Relaxed structures from a DFT study of O at the coincidence interface of Mo(110) with β-Si3N4(0001)

They can include metastable forms and reference structures, such as a clean host or a free molecule. Learned potentials proposed many of the starting structures, and made any amorphous part.

A periodic cell (Mo90N64OSi48), relaxed in r2SCAN with the first 43 atoms held:
203
Lattice="0 7.7175 0 -13.6428 0 0 -1.589 -1.1952 25.0863" pbc="T T T"
Mo -8.42 0.877 0.298
Mo -11.044 1.123 0.42
Mo -5.679 1.087 0.377
Mo -12.134 3.573 0.398
Mo -6.43 3.648 0.365
Mo -1.152 3.65 0.389
Mo -9.145 3.692 0.401
Mo -12.894 6.326 0.419
Mo -1.97 6.362 0.403
Mo -0.095 1.065 0.539
Mo -3.803 3.901 0.468
Mo -4.747 6.328 0.488
Mo -2.956 1.171 0.599
Mo -10.226 6.048 0.669
Mo -7.429 6.262 0.733
N -11.529 1.501 22.033
N -2.222 1.028 22.066
N -6.637 1.457 22.091
Si -14.833 2.458 22.116
N -9.056 4.964 22.099
N -4.761 5.199 22.065
N -13.46 5.405 22.12
Si -10.848 -0.092 22.189
Si -8.401 1.648 22.213
Si -4.013 3.615 22.18
N -2.261 3.849 22.215
Si -1.586 5.47 22.223
Si -7.99 6.339 22.232
N -9.079 0.025 22.329
N -4.514 -0.034 23.431
Si -12.052 2.371 23.426
N -13.751 2.521 23.428
Si -2.784 0.249 23.51
Si -5.623 1.343 23.496
Si -12.49 5.491 23.542
Si -5.175 6.053 23.508
N -11.491 -0.788 23.635
N -8.998 2.539 23.582
N -4.45 2.666 23.573
N -11.335 4.028 23.596
Si -9.538 4.213 23.588
N -6.906 6.341 23.62
N -2.11 6.243 23.74
Mo -10.162 2.348 2.571
Mo -7.419 2.391 2.595
Mo -1.982 2.439 2.649
Mo -0.179 4.967 2.593
Mo -11.991 7.507 2.635
Mo -6.51 -0.114 2.714
Mo -12.912 2.384 2.69
Mo -4.713 2.43 2.667
Mo -11.09 4.901 2.675
Mo -8.32 4.915 2.738
Mo -5.605 4.958 2.715
Mo -2.894 5.004 2.671
Mo -9.257 7.538 2.678
Mo -3.82 7.548 2.671
Mo -1.081 7.529 2.664
Mo -13.826 1.103 4.87
Mo -11.086 1.084 4.878
Mo -8.369 1.093 4.874
Mo -5.622 1.106 4.878
Mo -2.901 1.104 4.894
Mo -12.007 3.649 4.875
Mo -9.268 3.648 4.875
Mo -6.529 3.657 4.901
Mo -3.798 3.679 4.893
Mo -1.088 3.686 4.889
Mo -12.908 6.235 4.874
Mo -10.185 6.231 4.883
Mo -7.448 6.239 4.908
Mo -4.726 6.238 4.904
Mo -1.991 6.25 4.89
Mo -12.019 -0.206 7.084
Mo -9.271 -0.202 7.094
Mo -6.54 -0.203 7.125
Mo -3.801 -0.196 7.116
Mo -1.1 -0.188 7.109
Mo -12.928 2.381 7.093
Mo -10.188 2.366 7.083
Mo -7.444 2.382 7.097
Mo -4.717 2.385 7.111
Mo -2.009 2.39 7.113
Mo -13.839 4.948 7.116
Mo -11.101 4.936 7.101
Mo -8.366 4.94 7.099
Mo -5.616 4.957 7.129
Mo -2.907 4.967 7.138
Mo -5.629 1.007 9.267
Mo -13.875 1.137 9.322
Mo -11.125 1.092 9.259
Mo -8.368 1.081 9.302
Mo -2.926 1.062 9.35
Mo -12.019 3.649 9.327
Mo -9.272 3.65 9.325
Mo -6.549 3.67 9.293
Mo -12.932 6.242 9.294
Mo -10.199 6.187 9.311
Mo -7.462 6.201 9.348
Mo -3.807 3.671 9.373
Mo -1.116 3.68 9.359
Mo -4.754 6.211 9.42
Mo -2.035 6.245 9.397
Mo -9.229 -0.2 11.348
Mo -12.054 -0.178 11.41
Mo -7.301 2.324 11.373
Mo -4.753 2.396 11.36
Mo -1.081 -0.196 11.517
Mo -10.438 2.32 11.456
Mo -13.642 4.961 11.474
Mo -11.099 5.05 11.53
Mo -6.502 -0.141 11.621
Mo -12.994 2.326 11.568
Mo -8.408 4.826 11.613
Mo -5.702 5.048 11.644
Mo -3.819 -0.084 11.746
Mo -2.097 2.253 11.731
Mo -2.895 4.978 11.655
O -8.84 2.764 12.647
N -2.365 0.652 13.13
N -11.588 1.449 13.356
N -2.374 3.631 13.362
Si -10.91 -0.225 13.54
N -6.755 1.331 13.506
Si -4.12 3.504 13.504
N -4.682 5.171 13.502
Si -1.356 6.103 13.455
N -9.167 0.091 13.586
Si -14.317 3.359 13.595
N -9.123 5.109 13.598
Si -7.996 6.426 13.579
Si -8.414 1.639 13.783
N -13.664 5.008 13.775
N -4.578 0.007 14.743
Si -2.827 0.249 14.809
N -11.345 3.884 14.835
Si -5.671 1.387 14.875
Si -12.039 2.257 14.857
Si -9.598 4.137 14.94
Si -5.246 6.097 14.867
N -13.778 2.489 14.984
N -4.602 2.765 14.993
Si -12.427 5.247 14.991
N -7 6.314 15.005
N -2.025 6.434 14.995
N -11.437 6.695 14.997
N -8.89 2.53 15.135
N -2.31 1.086 16.283
N -11.58 1.426 16.337
Si -1.219 2.465 16.335
N -2.266 3.887 16.291
N -4.774 5.277 16.349
Si -10.852 -0.173 16.412
N -9.087 0.02 16.402
N -6.613 1.431 16.383
Si -4.034 3.674 16.366
N -9.112 4.941 16.417
N -13.416 5.319 16.432
Si -1.537 5.493 16.376
Si -8.027 6.322 16.426
Si -8.366 1.63 16.5
N -4.551 0.017 17.75
Si -2.795 0.215 17.746
Si -5.596 1.436 17.797
Si -12.105 2.283 17.766
N -13.876 2.419 17.783
N -4.535 2.845 17.816
N -11.382 3.893 17.802
Si -9.62 4.087 17.843
Si -5.272 6.124 17.791
N -2.038 6.339 17.816
N -8.854 2.497 17.904
Si -12.425 5.316 17.853
N -7.037 6.297 17.858
N -11.361 6.724 17.86
N -2.277 1.035 19.204
N -11.598 1.45 19.212
N -6.589 1.466 19.245
Si -1.222 2.45 19.221
N -2.264 3.872 19.244
N -4.788 5.266 19.231
Si -10.837 -0.141 19.29
N -9.075 0.034 19.327
Si -8.352 1.641 19.324
Si -4.022 3.676 19.26
N -9.101 4.927 19.274
N -13.426 5.355 19.28
Si -1.556 5.486 19.276
Si -8.03 6.328 19.306
Si -2.794 0.192 20.648
Si -12.1 2.325 20.627
N -13.864 2.452 20.644
N -11.358 -0.959 20.743
N -4.555 0.005 20.681
Si -5.598 1.428 20.674
N -8.862 2.491 20.745
N -4.515 2.814 20.695
N -11.382 3.935 20.717
Si -9.607 4.093 20.713
Si -12.427 5.357 20.707
Si -5.274 6.108 20.674
N -7.032 6.316 20.738
N -2.069 6.307 20.73

A periodic cell (Mo90N64OSi48), relaxed in r2SCAN with the first 43 atoms held:
203
Lattice="0 7.7175 0 -13.6428 0 0 -1.589 -1.1952 25.0863" pbc="T T T"
Mo -8.42 0.877 0.298
Mo -11.044 1.123 0.42
Mo -5.679 1.087 0.377
Mo -12.134 3.573 0.398
Mo -6.43 3.648 0.365
Mo -1.152 3.65 0.389
Mo -9.145 3.692 0.401
Mo -12.894 6.326 0.419
Mo -1.97 6.362 0.403
Mo -0.095 1.065 0.539
Mo -3.803 3.901 0.468
Mo -4.747 6.328 0.488
Mo -2.956 1.171 0.599
Mo -10.226 6.048 0.669
Mo -7.429 6.262 0.733
N -11.529 1.501 22.033
N -2.222 1.028 22.066
N -6.637 1.457 22.091
Si -14.833 2.458 22.116
N -9.056 4.964 22.099
N -4.761 5.199 22.065
N -13.46 5.405 22.12
Si -10.848 -0.092 22.189
Si -8.401 1.648 22.213
Si -4.013 3.615 22.18
N -2.261 3.849 22.215
Si -1.586 5.47 22.223
Si -7.99 6.339 22.232
N -9.079 0.025 22.329
N -4.514 -0.034 23.431
Si -12.052 2.371 23.426
N -13.751 2.521 23.428
Si -2.784 0.249 23.51
Si -5.623 1.343 23.496
Si -12.49 5.491 23.542
Si -5.175 6.053 23.508
N -11.491 -0.788 23.635
N -8.998 2.539 23.582
N -4.45 2.666 23.573
N -11.335 4.028 23.596
Si -9.538 4.213 23.588
N -6.906 6.341 23.62
N -2.11 6.243 23.74
Mo -10.155 2.357 2.576
Mo -7.409 2.401 2.604
Mo -0.171 4.975 2.603
Mo -11.984 7.515 2.641
Mo -6.501 -0.106 2.718
Mo -12.9 2.392 2.699
Mo -4.703 2.439 2.672
Mo -1.973 2.444 2.658
Mo -11.079 4.91 2.684
Mo -8.311 4.924 2.744
Mo -5.595 4.967 2.726
Mo -2.883 5.01 2.675
Mo -9.249 7.548 2.683
Mo -1.072 7.537 2.67
Mo -3.81 7.555 2.68
Mo -13.803 1.117 4.887
Mo -11.067 1.104 4.9
Mo -8.354 1.114 4.884
Mo -5.605 1.121 4.894
Mo -2.877 1.12 4.905
Mo -11.99 3.667 4.889
Mo -9.25 3.667 4.889
Mo -6.513 3.678 4.911
Mo -3.776 3.693 4.908
Mo -1.062 3.701 4.902
Mo -12.889 6.253 4.886
Mo -10.172 6.251 4.896
Mo -7.432 6.258 4.923
Mo -4.704 6.257 4.914
Mo -1.97 6.266 4.908
Mo -11.986 -0.169 7.116
Mo -9.243 -0.162 7.118
Mo -6.517 -0.169 7.133
Mo -3.783 -0.17 7.144
Mo -1.062 -0.166 7.13
Mo -12.892 2.41 7.125
Mo -10.164 2.402 7.101
Mo -7.42 2.412 7.119
Mo -4.687 2.409 7.122
Mo -1.972 2.409 7.133
Mo -13.801 4.975 7.146
Mo -11.072 4.968 7.124
Mo -8.348 4.976 7.124
Mo -5.589 4.982 7.138
Mo -2.871 4.986 7.15
Mo -11.075 1.139 9.321
Mo -8.331 1.119 9.305
Mo -5.626 1.055 9.322
Mo -6.519 3.697 9.305
Mo -10.176 6.248 9.343
Mo -12.875 6.257 9.334
Mo -2.875 1.096 9.353
Mo -13.819 1.167 9.362
Mo -11.948 3.672 9.379
Mo -9.242 3.682 9.359
Mo -3.769 3.708 9.377
Mo -1.068 3.708 9.391
Mo -7.407 6.241 9.359
Mo -4.7 6.264 9.395
Mo -1.994 6.277 9.422
Mo -4.668 2.376 11.344
Mo -9.19 -0.115 11.394
Mo -1.037 -0.185 11.54
Mo -12.01 -0.135 11.472
Mo -8.356 4.908 11.509
Mo -13.59 4.976 11.492
Mo -6.485 -0.108 11.632
Mo -12.887 2.368 11.587
Mo -10.183 2.354 11.594
Mo -7.344 2.425 11.554
Mo -10.944 5.059 11.648
Mo -2.048 2.262 11.716
Mo -5.596 5.016 11.66
Mo -2.867 4.995 11.678
Mo -3.796 -0.088 11.792
O -7.002 4.033 12.733
N -2.344 0.653 13.141
N -11.572 1.411 13.339
N -2.337 3.62 13.353
N -6.805 1.264 13.466
Si -4.072 3.472 13.508
N -9.324 5.062 13.509
N -4.58 5.158 13.513
Si -1.341 6.102 13.474
Si -10.927 -0.318 13.581
Si -8.534 1.59 13.594
Si -14.286 3.345 13.592
Si -8.102 6.34 13.581
N -9.209 -0.018 13.663
N -13.662 4.998 13.792
N -4.6 -0.012 14.699
Si -2.84 0.239 14.811
Si -5.706 1.373 14.832
Si -5.254 6.063 14.838
Si -12.055 2.211 14.858
N -11.388 3.836 14.866
Si -9.648 4.082 14.894
N -13.792 2.449 14.98
N -8.911 2.495 15.01
N -4.61 2.739 14.978
Si -12.452 5.207 15.026
N -7.034 6.224 14.953
N -2.026 6.431 15.006
N -11.482 6.659 15.039
N -2.333 1.075 16.286
N -11.591 1.394 16.341
N -6.632 1.412 16.344
Si -1.235 2.448 16.332
N -2.285 3.871 16.284
N -4.79 5.263 16.335
Si -10.864 -0.203 16.429
N -9.102 -0.012 16.392
Si -8.388 1.609 16.413
Si -4.054 3.657 16.355
N -9.134 4.9 16.371
Si -1.558 5.477 16.386
Si -8.046 6.282 16.397
N -13.443 5.284 16.458
N -4.572 0.006 17.733
Si -2.814 0.205 17.748
Si -5.62 1.424 17.771
Si -12.117 2.264 17.764
N -13.889 2.402 17.779
N -8.866 2.471 17.846
N -4.556 2.834 17.806
N -11.395 3.874 17.804
Si -9.63 4.063 17.816
Si -5.289 6.109 17.777
N -7.053 6.273 17.832
N -2.058 6.327 17.823
Si -12.439 5.293 17.868
N -11.373 6.7 17.876
N -2.292 1.027 19.203
N -11.606 1.437 19.212
N -6.601 1.458 19.228
Si -1.232 2.441 19.22
N -2.276 3.863 19.24
N -4.8 5.259 19.221
Si -10.844 -0.154 19.294
N -9.085 0.022 19.317
Si -8.364 1.631 19.29
Si -4.037 3.667 19.251
N -9.104 4.907 19.252
N -13.438 5.343 19.292
Si -1.568 5.477 19.281
Si -8.04 6.315 19.29
Si -2.802 0.189 20.65
Si -12.103 2.32 20.625
N -13.869 2.447 20.641
N -11.359 -0.965 20.749
N -4.563 0.001 20.675
Si -5.609 1.425 20.663
N -8.863 2.482 20.728
N -4.524 2.811 20.692
N -11.383 3.931 20.716
Si -9.606 4.087 20.704
Si -12.429 5.351 20.711
Si -5.281 6.102 20.667
N -7.04 6.309 20.727
N -2.078 6.304 20.733

A periodic cell (Mo89N64OSi48), relaxed in r2SCAN with the first 43 atoms held:
202
Lattice="0 7.7175 0 -13.6428 0 0 -1.589 -1.1952 25.0863" pbc="T T T"
Mo -8.42 0.877 0.298
Mo -11.044 1.123 0.42
Mo -5.679 1.087 0.377
Mo -12.134 3.573 0.398
Mo -6.43 3.648 0.365
Mo -1.152 3.65 0.389
Mo -9.145 3.692 0.401
Mo -12.894 6.326 0.419
Mo -1.97 6.362 0.403
Mo -0.095 1.065 0.539
Mo -3.803 3.901 0.468
Mo -4.747 6.328 0.488
Mo -2.956 1.171 0.599
Mo -10.226 6.048 0.669
Mo -7.429 6.262 0.733
N -11.529 1.501 22.033
N -2.222 1.028 22.066
N -6.637 1.457 22.091
Si -14.833 2.458 22.116
N -9.056 4.964 22.099
N -4.761 5.199 22.065
N -13.46 5.405 22.12
Si -10.848 -0.092 22.189
Si -8.401 1.648 22.213
Si -4.013 3.615 22.18
N -2.261 3.849 22.215
Si -1.586 5.47 22.223
Si -7.99 6.339 22.232
N -9.079 0.025 22.329
N -4.514 -0.034 23.431
Si -12.052 2.371 23.426
N -13.751 2.521 23.428
Si -2.784 0.249 23.51
Si -5.623 1.343 23.496
Si -12.49 5.491 23.542
Si -5.175 6.053 23.508
N -11.491 -0.788 23.635
N -8.998 2.539 23.582
N -4.45 2.666 23.573
N -11.335 4.028 23.596
Si -9.538 4.213 23.588
N -6.906 6.341 23.62
N -2.11 6.243 23.74
Mo -10.144 2.352 2.58
Mo -7.402 2.4 2.606
Mo -13.8 4.972 2.604
Mo -11.973 7.514 2.644
Mo -6.491 -0.108 2.723
Mo -12.891 2.39 2.705
Mo -4.693 2.438 2.679
Mo -1.964 2.443 2.661
Mo -11.066 4.907 2.69
Mo -8.301 4.921 2.748
Mo -5.585 4.967 2.728
Mo -2.873 5.01 2.677
Mo -9.238 7.545 2.688
Mo -1.06 7.535 2.675
Mo -3.802 7.557 2.681
Mo -13.779 1.114 4.893
Mo -11.044 1.098 4.909
Mo -8.331 1.107 4.898
Mo -5.587 1.124 4.899
Mo -2.859 1.12 4.907
Mo -11.966 3.663 4.897
Mo -9.226 3.662 4.903
Mo -6.493 3.674 4.917
Mo -3.762 3.692 4.918
Mo -1.049 3.701 4.912
Mo -12.866 6.248 4.892
Mo -10.15 6.247 4.902
Mo -7.414 6.258 4.93
Mo -4.683 6.257 4.922
Mo -1.95 6.266 4.904
Mo -11.944 -0.181 7.123
Mo -9.21 -0.169 7.139
Mo -6.485 -0.16 7.149
Mo -3.766 -0.162 7.146
Mo -1.046 -0.168 7.136
Mo -12.859 2.403 7.131
Mo -10.129 2.393 7.124
Mo -7.386 2.402 7.132
Mo -4.656 2.403 7.135
Mo -1.945 2.405 7.131
Mo -13.772 4.969 7.148
Mo -11.038 4.959 7.137
Mo -8.316 4.972 7.127
Mo -5.574 4.988 7.143
Mo -2.86 4.973 7.161
Mo -11.032 1.133 9.341
Mo -13.777 1.16 9.33
Mo -6.445 3.685 9.286
Mo -12.846 6.255 9.337
Mo -8.276 1.138 9.353
Mo -5.577 1.098 9.419
Mo -2.887 1.127 9.395
Mo -11.915 3.663 9.396
Mo -9.175 3.66 9.367
Mo -3.745 3.712 9.397
Mo -1.048 3.71 9.374
Mo -10.119 6.223 9.377
Mo -7.369 6.247 9.371
Mo -4.683 6.252 9.389
Mo -1.951 6.291 9.388
Mo -9.151 -0.133 11.421
Mo -11.999 -0.151 11.457
Mo -1.039 -0.161 11.532
Mo -8.246 4.795 11.54
Mo -13.583 4.954 11.507
Mo -6.459 -0.157 11.603
Mo -10.146 2.316 11.586
Mo -1.97 2.253 11.616
Mo -12.917 2.353 11.587
Mo -7.025 2.456 11.642
Mo -10.912 5.038 11.625
Mo -5.568 5.031 11.554
Mo -2.803 5.072 11.604
Mo -3.784 -0.167 11.67
O -5.13 2.998 12.319
N -2.496 0.719 13.065
N -2.517 3.573 13.196
N -11.591 1.386 13.331
N -6.821 1.281 13.487
N -9.218 4.94 13.489
N -4.69 5.209 13.517
Si -1.264 6.203 13.479
Si -10.929 -0.331 13.573
Si -8.555 1.576 13.55
Si -14.426 3.357 13.561
Si -4.222 3.56 13.558
Si -8.081 6.284 13.567
N -9.2 -0.066 13.661
N -13.72 4.973 13.805
N -4.645 0.003 14.751
Si -2.899 0.269 14.776
Si -12.106 2.201 14.825
N -11.409 3.818 14.843
Si -5.747 1.367 14.868
N -13.857 2.452 14.933
Si -9.659 4.041 14.894
Si -5.293 6.088 14.862
N -8.937 2.457 14.998
N -4.657 2.748 14.986
Si -12.474 5.181 15.016
N -7.059 6.232 14.972
N -2.044 6.472 14.979
N -11.492 6.63 15.022
N -2.312 3.887 16.244
N -2.375 1.092 16.269
N -11.646 1.383 16.317
Si -1.267 2.454 16.313
N -4.811 5.268 16.344
Si -10.901 -0.211 16.416
N -9.141 -0.024 16.396
N -6.668 1.409 16.366
Si -8.424 1.591 16.413
Si -4.078 3.662 16.362
N -9.154 4.881 16.364
N -13.466 5.284 16.447
Si -1.582 5.498 16.361
Si -8.08 6.276 16.401
N -4.595 0.008 17.744
Si -2.838 0.213 17.737
Si -12.145 2.259 17.749
Si -5.642 1.424 17.783
N -13.917 2.407 17.76
N -8.896 2.461 17.845
N -4.574 2.835 17.808
N -11.42 3.869 17.792
Si -9.653 4.055 17.815
Si -5.311 6.112 17.784
N -7.077 6.271 17.832
N -2.074 6.336 17.809
Si -12.462 5.29 17.86
N -11.397 6.697 17.869
N -2.305 1.03 19.195
N -11.627 1.434 19.2
N -6.618 1.461 19.236
Si -1.247 2.444 19.212
N -2.29 3.867 19.226
N -9.121 4.903 19.248
N -4.814 5.26 19.223
Si -10.861 -0.156 19.287
N -9.101 0.019 19.317
Si -8.382 1.629 19.291
Si -4.05 3.67 19.252
N -13.452 5.342 19.288
Si -1.581 5.482 19.271
Si -8.056 6.312 19.292
Si -2.808 0.191 20.648
Si -12.111 2.317 20.62
N -13.878 2.447 20.633
N -11.368 -0.964 20.746
N -4.57 0.002 20.677
Si -5.614 1.426 20.665
N -8.872 2.481 20.729
N -4.528 2.812 20.692
N -11.392 3.929 20.712
Si -9.614 4.086 20.706
Si -12.437 5.351 20.707
Si -5.288 6.103 20.67
N -7.047 6.308 20.725
N -2.083 6.305 20.73

A slab (Mo90N64OSi48), relaxed in r2SCAN with the first 43 atoms held:
203
Lattice="0 7.7175 0 -13.6428 0 0 0 0 36.51" pbc="T T F"
N -2.222 1.028 15.489
N -11.529 1.501 15.456
N -6.637 1.457 15.515
Si -1.19 2.458 15.539
N -9.056 4.964 15.523
N -4.761 5.199 15.489
N -13.46 5.405 15.544
Si -8.401 1.648 15.637
Si -4.013 3.615 15.604
N -2.261 3.849 15.639
Si -1.586 5.47 15.646
Si -10.848 7.625 15.613
Si -7.99 6.339 15.655
N -9.079 0.025 15.752
Si -12.052 2.371 16.849
Si -2.784 0.249 16.934
Si -5.623 1.343 16.92
N -0.108 2.521 16.851
Si -5.175 6.053 16.932
N -4.514 7.683 16.855
N -8.998 2.539 17.006
N -4.45 2.666 16.996
N -11.335 4.028 17.02
Si -9.538 4.213 17.011
Si -12.49 5.491 16.966
N -6.906 6.341 17.044
N -11.491 6.929 17.059
N -2.11 6.243 17.164
Mo -10.009 7.399 18.808
Mo -0.08 2.378 18.908
Mo -10.734 2.497 18.911
Mo -8.019 2.453 18.875
Mo -2.741 2.455 18.899
Mo -0.84 5.131 18.929
Mo -3.559 5.167 18.913
Mo -12.633 7.645 18.93
Mo -7.268 7.608 18.887
Mo -5.392 2.706 18.978
Mo -6.336 5.132 18.998
Mo -1.684 7.586 19.049
Mo -4.545 7.692 19.109
Mo -11.815 4.852 19.179
Mo -9.018 5.067 19.243
N -2.411 3.796 6.496
N -9.098 0.029 6.712
N -1.874 0.229 6.808
N -11.559 1.437 6.894
N -6.641 1.445 6.903
N -9.151 4.947 6.907
N -4.888 5.223 6.892
Si -10.787 0.058 7.144
Si -8.218 1.483 7.144
Si -3.953 3.922 7.078
N -0.086 5.213 7.129
Si -8.27 6.264 7.15
Si -1.349 6.432 7.173
Si -0.992 3.717 7.251
N -4.593 0.026 8.236
Si -5.61 1.453 8.236
Si -12.1 2.283 8.239
Si -5.301 6.111 8.23
Si -2.848 0.13 8.268
N -0.218 2.624 8.312
N -4.47 2.808 8.322
N -11.401 3.899 8.255
Si -9.632 4.082 8.262
N -11.387 6.699 8.349
N -8.933 2.447 8.363
Si -12.441 5.278 8.378
N -7.088 6.366 8.371
N -2.233 6.223 8.6
N -2.277 1.004 9.722
Si -1.247 2.401 9.743
N -2.271 3.824 9.748
N -9.125 0.025 9.76
N -11.676 1.431 9.753
N -6.597 1.494 9.769
Si -8.353 1.641 9.827
Si -4.068 3.679 9.781
N -9.122 4.884 9.785
N -4.857 5.258 9.765
N -13.419 5.354 9.848
Si -8.071 6.301 9.832
Si -10.896 7.575 9.831
Si -1.565 5.426 9.913
N -4.567 0.004 11.194
Si -2.807 0.184 11.187
Si -5.607 1.429 11.198
Si -12.132 2.286 11.191
N -0.251 2.418 11.191
N -4.537 2.831 11.228
N -11.397 3.889 11.228
Si -9.633 4.071 11.231
Si -5.298 6.115 11.199
N -8.873 2.477 11.256
Si -12.432 5.311 11.272
N -7.071 6.307 11.255
N -2.06 6.304 11.317
N -11.371 6.725 11.267
N -2.283 1.023 12.634
N -11.609 1.448 12.632
Si -1.236 2.44 12.641
N -4.817 5.254 12.647
N -9.09 0.032 12.724
N -6.601 1.466 12.653
Si -8.361 1.639 12.706
Si -4.037 3.67 12.676
N -2.274 3.861 12.685
N -9.107 4.912 12.672
N -13.426 5.346 12.71
Si -1.56 5.468 12.746
Si -8.046 6.323 12.715
Si -10.847 7.578 12.706
Si -12.103 2.324 14.049
N -4.564 0 14.108
Si -2.804 0.191 14.077
Si -5.609 1.426 14.087
N -0.224 2.45 14.062
N -8.862 2.483 14.147
N -4.523 2.81 14.117
N -11.38 3.932 14.144
Si -9.604 4.088 14.126
Si -12.423 5.352 14.132
Si -5.284 6.102 14.091
N -7.044 6.314 14.15
N -2.078 6.306 14.178
N -11.358 6.758 14.162
Mo -11.74 1.158 21.085
Mo -9.004 1.202 21.11
Mo -1.757 3.777 21.104
Mo -13.566 6.319 21.148
Mo -6.296 1.241 21.183
Mo -3.562 1.246 21.159
Mo -0.848 1.193 21.204
Mo -12.668 3.71 21.193
Mo -7.191 3.771 21.232
Mo -4.476 3.813 21.185
Mo -10.839 6.347 21.19
Mo -2.662 6.337 21.178
Mo -8.094 6.413 21.232
Mo -5.404 6.36 21.185
Mo -9.902 3.725 21.254
Mo -13.571 2.465 23.395
Mo -10.84 2.469 23.405
Mo -8.106 2.48 23.425
Mo -5.373 2.494 23.404
Mo -2.656 2.497 23.399
Mo -11.756 5.056 23.411
Mo -9.029 5.063 23.433
Mo -6.301 5.058 23.42
Mo -3.564 5.067 23.397
Mo -0.836 5.05 23.39
Mo -12.656 7.617 23.403
Mo -9.942 7.637 23.402
Mo -7.205 7.642 23.4
Mo -4.475 7.639 23.411
Mo -1.746 7.632 23.387
Mo -11.747 1.199 25.634
Mo -9.024 1.199 25.639
Mo -6.295 1.199 25.644
Mo -3.561 1.202 25.621
Mo -0.836 1.203 25.618
Mo -12.664 3.772 25.628
Mo -9.936 3.77 25.637
Mo -4.476 3.775 25.636
Mo -1.743 3.774 25.622
Mo -13.571 6.346 25.628
Mo -10.842 6.346 25.649
Mo -2.653 6.345 25.628
Mo -8.116 6.352 25.648
Mo -5.381 6.35 25.631
Mo -7.206 3.774 25.651
Mo -13.573 2.49 27.864
Mo -10.856 2.495 27.867
Mo -8.125 2.49 27.897
Mo -5.375 2.476 27.862
Mo -2.656 2.485 27.866
Mo -11.756 5.058 27.882
Mo -9.028 5.065 27.899
Mo -6.298 5.061 27.892
Mo -3.564 5.054 27.862
Mo -0.842 5.062 27.869
Mo -12.668 7.64 27.869
Mo -9.93 7.639 27.893
Mo -7.205 7.64 27.864
Mo -4.479 7.625 27.872
Mo -1.749 7.634 27.866
Mo -11.765 1.245 30.009
Mo -9.026 1.169 29.992
Mo -6.31 1.188 30
Mo -3.566 1.199 29.997
Mo -0.841 1.219 29.997
Mo -7.135 3.72 30.037
Mo -12.649 3.783 30.007
Mo -4.472 3.767 30.003
Mo -1.75 3.786 29.992
Mo -5.369 6.341 29.982
Mo -2.649 6.347 30
Mo -13.592 6.367 30.01
Mo -10.948 6.415 29.997
Mo -9.947 3.811 30.085
Mo -8.133 6.33 30.08
O -8.505 4.684 31.218
